Relaxed structures: Fm-3m KCl(100) on P21/c Ba2TiO4(001)

7 cells of KCl(100) on 3 of Ba2TiO4(001), with [013] along [110]; the film is strained by +3.9% and −1.2% in the plane and −0.1% along its normal. The learned potential PET-MAD placed the film on the substrate, for up to three pairs of terminations. DFT then relaxed up to 6 Å on each side of the interface, with the rest of the substrate held and the rest of the film rigid, and the same atoms of each slab alone.

The interface (48 Ba, 42 Cl, 42 K, 96 O and 24 Ti atoms), relaxed in r2SCAN+rVV10:
252
Lattice="6.0955 7.6536 0 -12.191 7.6536 0 0 0 51.2" pbc="T T F"
Ba 0.071 3.525 6.725
Ba -6.025 11.179 6.725
Ba 0.071 11.179 6.725
O -1.581 1.7 7.133
O -7.677 9.354 7.133
O -1.581 9.354 7.133
O -10.683 8.99 7.245
O -4.588 8.99 7.245
O 1.508 8.99 7.245
O -3.496 3.996 7.744
O 2.6 3.996 7.744
O -3.496 11.65 7.744
O -6.742 5.918 7.81
O -0.647 5.918 7.81
O -6.742 13.572 7.81
Ti -3.138 2.198 7.865
Ba -9.338 6.546 7.936
Ba -3.242 6.546 7.936
Ba 2.853 6.546 7.936
Ti -9.234 9.851 7.865
Ti -3.138 9.851 7.865
Ba -0.216 1.068 9.402
O 0.004 3.618 9.407
Ba -6.311 8.722 9.402
Ba -0.216 8.722 9.402
O -6.091 11.272 9.407
O 0.004 11.272 9.407
Ti -6.415 5.392 9.493
Ti -0.319 5.392 9.493
Ti -6.415 13.046 9.493
O -9.06 9.153 9.562
O -2.964 9.153 9.562
O 3.131 9.153 9.562
O -4.911 6.275 10.061
O 1.185 6.275 10.061
O -4.91 13.928 10.061
O -7.853 5.856 10.523
O -1.757 5.856 10.523
O 4.338 5.856 10.523
Ba -3.596 3.822 10.788
Ba 2.499 3.822 10.788
Ba -3.596 11.476 10.788
Ba -9.459 7.657 11.861
Ba -3.363 7.657 11.861
Ba 2.732 7.657 11.861
O 0.94 2.032 11.983
O -5.156 9.686 11.983
O 0.94 9.686 11.983
O -2.005 2.486 12.488
O -8.1 10.139 12.488
O -2.005 10.139 12.488
Ti -0.472 1.687 13.074
Ba -6.735 5.032 13.148
Ba -0.639 5.032 13.148
Ti -6.568 9.341 13.074
Ti -0.472 9.341 13.074
Ba -6.735 12.686 13.148
O -4.052 5.209 13.169
O 2.043 5.209 13.169
O -6.846 7.57 13.23
O -0.75 7.57 13.23
O 5.345 7.57 13.23
O -4.052 12.863 13.169
O -0.166 2.444 14.712
Ba -3.579 2.622 14.733
O -9.563 7.737 14.651
O -3.468 7.737 14.651
O 2.628 7.737 14.651
O -6.261 10.098 14.712
O -0.166 10.098 14.712
Ba -9.674 10.275 14.733
Ba -3.579 10.275 14.733
Ti -3.746 5.966 14.807
Ti 2.35 5.966 14.807
Ti -3.746 13.62 14.807
O -2.213 5.168 15.394
O 3.882 5.168 15.394
O -2.213 12.822 15.394
O -5.158 5.622 15.899
O 0.938 5.622 15.899
O -5.158 13.275 15.899
Ba -6.951 7.65 16.02
Ba -0.855 7.65 16.02
Ba 5.24 7.65 16.02
Ba -0.628 3.823 17.1
Ba -6.724 11.477 17.1
Ba -0.628 11.477 17.1
O -2.421 1.795 17.222
O -8.517 9.448 17.222
O -2.421 9.448 17.222
O 0.73 1.341 17.727
O -5.365 8.995 17.727
O 0.73 8.995 17.727
Ti -9.928 9.793 18.314
Ti -3.833 9.793 18.314
Ti 2.263 9.793 18.314
O -7.413 6.271 18.408
O -1.317 6.271 18.408
O 4.778 6.271 18.408
Ba -10.095 6.448 18.387
Ba -4 6.448 18.387
Ba 2.096 6.448 18.387
O -4.111 3.91 18.47
O 1.985 3.91 18.47
O -4.111 11.564 18.47
O -0.733 3.743 19.89
O -6.828 11.397 19.89
O -0.733 11.397 19.89
Ba -0.844 1.205 19.973
Ti -7.106 5.514 20.046
Ti -1.011 5.514 20.046
Ba -6.939 8.859 19.973
Ba -0.844 8.859 19.973
O -9.622 9.036 19.951
O -3.527 9.036 19.951
O 2.569 9.036 19.951
Ti -7.106 13.168 20.046
O -5.574 6.312 20.633
O 0.521 6.312 20.633
O -5.574 13.966 20.633
O -8.518 5.859 21.138
O -2.423 5.859 21.138
O 3.673 5.859 21.138
Ba -4.216 3.83 21.26
Ba 1.88 3.83 21.26
Ba -4.216 11.484 21.26
Ba -10.056 7.641 22.31
Ba 2.088 7.663 22.336
Ba -4.01 7.643 22.362
O 0.287 9.699 22.538
O 0.29 2.026 22.55
O -5.748 9.736 22.57
O -8.699 10.115 22.96
O -2.664 10.142 23.005
O -2.659 2.504 23.056
O 1.399 5.28 23.547
Ti -1.149 1.632 23.597
Ti -7.186 9.306 23.58
Ti -1.16 9.29 23.57
Ba -7.354 12.648 23.632
Ba -7.314 4.969 23.748
Ba -1.343 4.959 23.707
O -4.537 5.331 23.671
O -7.382 7.526 23.692
O -1.492 7.519 23.71
O 4.587 7.525 23.693
O -4.675 12.881 23.657
O -10.129 7.799 25.022
Ba 1.823 2.656 25.08
Ti 1.657 5.953 25.226
O -0.884 9.918 25.237
Ba -4.25 10.39 25.199
O -0.811 2.225 25.275
O 1.905 7.752 25.274
O -6.926 9.932 25.272
Ba 1.762 10.338 25.251
Ti -4.425 13.713 25.275
Ti -4.402 5.995 25.388
O -4.084 7.8 25.51
O 3.175 5.127 25.776
O -2.906 12.951 25.908
O -2.973 5.113 26.049
O -5.94 5.433 26.141
O 0.154 5.496 26.1
O -5.91 13.379 26.253
Ba -1.444 7.502 26.398
Ba 4.45 7.506 26.418
Ba -7.569 7.577 26.409
K -7.478 11.409 27.475
K -0.743 3.651 27.597
K -1.641 12.087 27.947
Cl -9.965 9.188 28.102
Cl 3.017 9.574 28.299
Cl -4.536 11.034 28.495
K -4.331 4.61 28.724
Cl -0.625 9.521 28.83
K 1.229 7.146 29.05
K -5.143 13.976 28.956
Cl -6.21 7.007 29.134
Cl -1.672 6.033 29.194
Cl 3.994 6.087 29.21
K -3.549 8.411 29.291
K -2.099 1.48 31.789
Cl -8.323 5.301 31.85
Cl -3.99 4.248 31.913
Cl 0.491 3.22 31.955
K 3.228 4.839 31.976
K -9.864 8.286 31.999
K -0.45 10.195 31.965
K -4.739 11.329 32.007
Cl -6.2 14.149 32.045
K -1.3 5.813 32.135
K -5.793 6.98 32.115
Cl 1.349 7.507 32.054
Cl -7.308 9.807 32.073
Cl -3.089 8.579 32.163
Cl -2.124 1.533 35.127
K 0.488 3.173 35.127
K -3.866 4.267 35.127
Cl 3.1 4.813 35.127
K -8.22 5.36 35.127
Cl -1.254 5.907 35.127
Cl -5.608 7 35.127
K 1.359 7.547 35.127
Cl -9.961 8.094 35.127
K -2.995 8.64 35.127
K -7.349 9.734 35.127
Cl -0.383 10.28 35.127
Cl -4.737 11.374 35.127
K -6.478 14.107 35.127
K -2.124 1.533 38.246
Cl 0.488 3.173 38.246
Cl -3.866 4.267 38.246
K 3.1 4.813 38.246
Cl -8.22 5.36 38.246
K -1.254 5.907 38.246
K -5.608 7 38.246
Cl 1.359 7.547 38.246
K -9.961 8.094 38.246
Cl -2.995 8.64 38.246
Cl -7.349 9.734 38.246
K -0.383 10.28 38.246
K -4.737 11.374 38.246
Cl -6.478 14.107 38.246
Cl -2.12 1.54 41.363
K 0.494 3.18 41.364
K -3.86 4.273 41.364
Cl 3.104 4.821 41.363
K -8.214 5.367 41.364
Cl -1.25 5.914 41.363
Cl -5.604 7.007 41.363
K 1.365 7.553 41.364
Cl -9.958 8.101 41.363
K -2.989 8.647 41.364
K -7.343 9.74 41.364
Cl -0.379 10.287 41.363
Cl -4.733 11.381 41.363
K -6.472 14.114 41.364
K -2.126 1.539 44.447
K 3.099 4.819 44.447
K -1.255 5.912 44.447
K -5.609 7.006 44.447
K -9.963 8.099 44.447
K -0.384 10.286 44.447
K -4.738 11.379 44.447
Cl 0.487 3.18 44.474
Cl -3.867 4.273 44.474
Cl -8.221 5.367 44.474
Cl 1.358 7.553 44.474
Cl -2.996 8.647 44.474
Cl -7.35 9.74 44.474
Cl -6.48 14.114 44.474

The strained slab of Fm-3m KCl(100) alone (42 Cl and 42 K atoms), relaxed in r2SCAN+rVV10:
84
Lattice="6.0955 7.6536 0 -12.191 7.6536 0 0 0 28.8" pbc="T T F"
Cl -2.135 1.561 6.613
K 0.484 3.198 6.642
K -3.875 4.287 6.647
Cl 3.1 4.834 6.62
K -8.229 5.374 6.641
Cl -1.262 5.926 6.617
Cl -5.616 7.018 6.619
K 1.35 7.565 6.646
Cl -9.97 8.117 6.615
K -3.007 8.661 6.642
K -7.356 9.749 6.647
Cl -0.39 10.297 6.617
Cl -4.743 11.388 6.615
K -6.489 14.141 6.649
K -2.124 1.539 9.719
Cl 0.487 3.179 9.723
Cl -3.869 4.275 9.727
K 3.102 4.817 9.723
Cl -8.223 5.367 9.725
K -1.254 5.912 9.725
K -5.608 7.004 9.721
Cl 1.356 7.553 9.728
K -9.963 8.099 9.718
Cl -2.997 8.648 9.726
Cl -7.351 9.738 9.73
K -0.384 10.283 9.722
K -4.737 11.371 9.722
Cl -6.48 14.113 9.728
Cl -2.124 1.532 12.841
K 0.488 3.172 12.841
K -3.866 4.265 12.841
Cl 3.101 4.812 12.841
K -8.22 5.359 12.841
Cl -1.253 5.905 12.841
Cl -5.607 6.999 12.841
K 1.359 7.545 12.841
Cl -9.961 8.092 12.841
K -2.995 8.639 12.841
K -7.349 9.732 12.841
Cl -0.383 10.279 12.841
Cl -4.736 11.372 12.841
K -6.478 14.106 12.841
K -2.124 1.532 15.959
Cl 0.488 3.172 15.959
Cl -3.866 4.265 15.959
K 3.101 4.812 15.959
Cl -8.22 5.359 15.959
K -1.253 5.905 15.959
K -5.607 6.999 15.959
Cl 1.359 7.545 15.959
K -9.961 8.092 15.959
Cl -2.995 8.639 15.959
Cl -7.349 9.732 15.959
K -0.383 10.279 15.959
K -4.736 11.372 15.959
Cl -6.478 14.106 15.959
Cl -2.12 1.539 19.076
K 0.495 3.178 19.077
K -3.859 4.271 19.077
Cl 3.105 4.819 19.076
K -8.213 5.365 19.077
Cl -1.249 5.912 19.076
Cl -5.603 7.006 19.076
K 1.365 7.552 19.077
Cl -9.957 8.099 19.076
K -2.988 8.645 19.077
K -7.342 9.738 19.077
Cl -0.379 10.286 19.076
Cl -4.733 11.379 19.076
K -6.472 14.112 19.077
K -2.125 1.537 22.16
Cl 0.487 3.178 22.187
Cl -3.867 4.272 22.187
K 3.1 4.817 22.16
Cl -8.221 5.365 22.187
K -1.254 5.911 22.16
K -5.608 7.004 22.16
Cl 1.358 7.552 22.187
K -9.962 8.097 22.16
Cl -2.996 8.645 22.187
Cl -7.35 9.739 22.187
K -0.384 10.284 22.16
K -4.737 11.377 22.16
Cl -6.479 14.112 22.187
